Relaxed crystal structures

Ga2SbTe (P-3m1), relaxed in r2SCAN+rVV10:
{"group": "P-3m1", "cell": {"a": 4.221, "c": 15.365}, "sites": [["Ga", "2c", 0, 0, 0.0795], ["Sb", "2d", "1/3", "2/3", 0.1417], ["Ga", "2d", "1/3", "2/3", 0.3105], ["Te", "2d", "2/3", "1/3", 0.3873]]}

Al2SbTe (P-3m1), relaxed in r2SCAN+rVV10:
{"group": "P-3m1", "cell": {"a": 4.242, "c": 15.67}, "sites": [["Al", "2c", 0, 0, 0.082], ["Sb", "2d", "1/3", "2/3", 0.1462], ["Al", "2d", "1/3", "2/3", 0.312], ["Te", "2d", "2/3", "1/3", 0.3866]]}

Mo4Sb6Te17 (P312), relaxed in r2SCAN+rVV10:
{"group": "P312", "cell": {"a": 7.224, "c": 18.46}, "sites": [["Mo", "1a", 0, 0, 0], ["Mo", "3j", 0.5006, 0.4994, 0], ["Te", "2i", "2/3", "1/3", 0.0965], ["Te", "6l", 0.168, 0.3335, 0.0956], ["Te", "1b", 0, 0, 0.5], ["Te", "1d", "1/3", "2/3", 0.5], ["Te", "1f", "2/3", "1/3", 0.5], ["Sb", "6l", 0.3333, 0, 0.6098], ["Te", "6l", 0.6667, 0.0017, 0.704]]}

Tl2Pt3Sb2O12 (C2/m), relaxed in r2SCAN+rVV10:
{"group": "C2/m", "cell": {"a": 5.363, "b": 9.288, "c": 12.464, "beta": 98.44}, "sites": [["Sb", "4g", 0, 0.3333, 0], ["Tl", "4i", 0.0713, 0, 0.2092], ["O", "4i", 0.413, 0, 0.0895], ["O", "8j", 0.8392, 0.1913, 0.0895], ["Pt", "2d", 0, 0.5, 0.5], ["Pt", "4h", 0, 0.1666, 0.5], ["O", "4i", 0.1941, 0, 0.5779], ["O", "8j", 0.1927, 0.3329, 0.5776]]}

Na2Pt3Sb2O12 (P-1), relaxed in r2SCAN+rVV10:
{"group": "P-1", "cell": {"a": 5.369, "b": 5.369, "c": 18.898, "alpha": 87.29, "beta": 95.43, "gamma": 120}, "sites": [["Na", "2i", 0.3413, 0.1667, 0.0238], ["Na", "2i", 0.4126, 0.1667, 0.2378], ["Sb", "2i", 0.7141, 0.8334, 0.1423], ["Sb", "2i", 0.0456, 0.5, 0.1367], ["Pt", "2i", 0.7978, 0.1667, 0.3917], ["Pt", "2i", 0.4639, 0.5006, 0.3917], ["Pt", "2i", 0.13, 0.8327, 0.3917], ["O", "2i", 0.9739, 0.16, 0.0802], ["O", "2i", 0.3668, 0.7872, 0.0802], ["O", "2i", 0.7395, 0.5528, 0.0802], ["O", "2i", 0.7885, 0.1712, 0.1983], ["O", "2i", 0.3949, 0.5512, 0.1983], ["O", "2i", 0.0149, 0.7777, 0.1983], ["O", "2i", 0.1157, 0.1665, 0.3412], ["O", "2i", 0.4472, 0.8354, 0.3412], ["O", "2i", 0.7783, 0.498, 0.3412], ["O", "2i", 0.4806, 0.1666, 0.4418], ["O", "2i", 0.8139, 0.8333, 0.4419], ["O", "2i", 0.1473, 0.5, 0.4419]]}

TlSbSiO5 (R-3), relaxed in r2SCAN+rVV10:
{"group": "R-3", "cell": {"a": 5.295, "c": 63.833}, "sites": [["Si", "6c", 0, 0, 0.3586], ["Si", "6c", 0, 0, 0.3081], ["O", "6c", 0, 0, 0.3333], ["O", "18f", 0.5005, 0, 0.0335], ["Tl", "6c", 0, 0, 0.0701], ["Tl", "6c", 0, 0, 0.1527], ["Sb", "6c", 0, 0, 0.4446], ["Sb", "6c", 0, 0, 0.2221], ["O", "18f", 0.3795, 0, 0.1286], ["O", "18f", 0.6198, -0.0001, 0.0938]]}

Tl2SrSb4Si4O20 (P-31m), relaxed in rev-vdW-DF2:
{"group": "P-31m", "cell": {"a": 5.334, "c": 20.011}, "sites": [["Sr", "1a", 0, 0, 0], ["Sb", "4h", "1/3", "2/3", 0.1343], ["O", "6k", 0.3757, 0, 0.0783], ["O", "6k", 0.6189, 0, 0.191], ["Tl", "2e", 0, 0, 0.267], ["O", "6k", 0.4999, 0, 0.3921], ["Si", "4h", "1/3", "2/3", 0.4189], ["O", "2d", "1/3", "2/3", 0.5]]}

TlSrSb3Si2O13 (P-31m), relaxed in rev-vdW-DF2:
{"group": "P-31m", "cell": {"a": 5.334, "c": 25.363}, "sites": [["Sb", "2c", "1/3", "2/3", 0], ["O", "6k", 0.3767, 0, 0.0443], ["Sr", "2e", 0, 0, 0.1058], ["O", "6k", 0.6244, 0, 0.1675], ["Sb", "4h", "1/3", "2/3", 0.2117], ["O", "6k", 0.3812, 0, 0.2564], ["Tl", "2e", 0, 0, 0.3165], ["O", "6k", 0.5, 0, 0.4148], ["Si", "4h", "1/3", "2/3", 0.436], ["O", "2d", "1/3", "2/3", 0.5]]}

Tl2SrSb4Si4O20 (P-31m), relaxed in r2SCAN+rVV10:
{"group": "P-31m", "cell": {"a": 5.285, "c": 19.581}, "sites": [["Sr", "1a", 0, 0, 0], ["Sb", "4h", "1/3", "2/3", 0.1365], ["O", "6k", 0.3766, 0, 0.0801], ["O", "6k", 0.6199, 0, 0.1933], ["Tl", "2e", 0, 0, 0.2709], ["O", "6k", 0.5006, 0, 0.3907], ["Si", "4h", "1/3", "2/3", 0.4177], ["O", "2d", "1/3", "2/3", 0.5]]}

Tl2SrSb4Si4O20 (Pc), relaxed in r2SCAN+rVV10:
{"group": "Pn", "cell": {"a": 10.622, "b": 12.943, "c": 6.445, "beta": 89.66}, "sites": [["Tl", "2a", 0, 0.8277, 0.1895], ["Tl", "2a", 0.5685, 0.6311, 0.8641], ["Sr", "2a", 0.3414, 0.8679, 0.7746], ["Sb", "2a", 0.6338, 0.8711, 0.4869], ["Sb", "2a", 0.1358, 0.6335, 0.5417], ["Sb", "2a", 0.8665, 1.0111, 0.7491], ["Sb", "2a", 0.3738, 0.4875, 0.2864], ["Si", "2a", 0.3853, 0.7401, 0.3371], ["Si", "2a", 0.8791, 0.7595, 0.6799], ["Si", "2a", 0.6233, 0.9414, -0.0075], ["Si", "2a", 0.1325, 0.5703, 1.0359], ["O", "2a", 0.773, 0.7746, 0.5005], ["O", "2a", 0.2723, 0.739, 0.5114], ["O", "2a", 0.5094, 0.7597, 0.4791], ["O", "2a", 1.0174, 0.752, 0.5704], ["O", "2a", 0.8737, 0.865, 0.8204], ["O", "2a", 0.3951, 0.6359, 0.2062], ["O", "2a", 0.362, 0.8372, 0.175], ["O", "2a", 0.8516, 0.6636, 0.8342], ["O", "2a", 0.6578, 0.8704, 0.1879], ["O", "2a", 0.1688, 0.6463, 0.8423], ["O", "2a", 0.5977, 0.8686, 0.7917], ["O", "2a", 0.112, 0.6468, 0.2363], ["O", "2a", 0.4831, 0.9632, 0.4769], ["O", "2a", 0.996, 0.5375, 0.5623], ["O", "2a", 0.7413, 0.9955, 0.5227], ["O", "2a", 0.2504, 0.517, 0.5064], ["O", "2a", 0.9911, 0.9965, 0.5256], ["O", "2a", 0.5053, 0.4959, 0.4943], ["O", "2a", 0.2315, 0.9703, 0.4589], ["O", "2a", 0.7362, 0.5183, 0.5861]]}
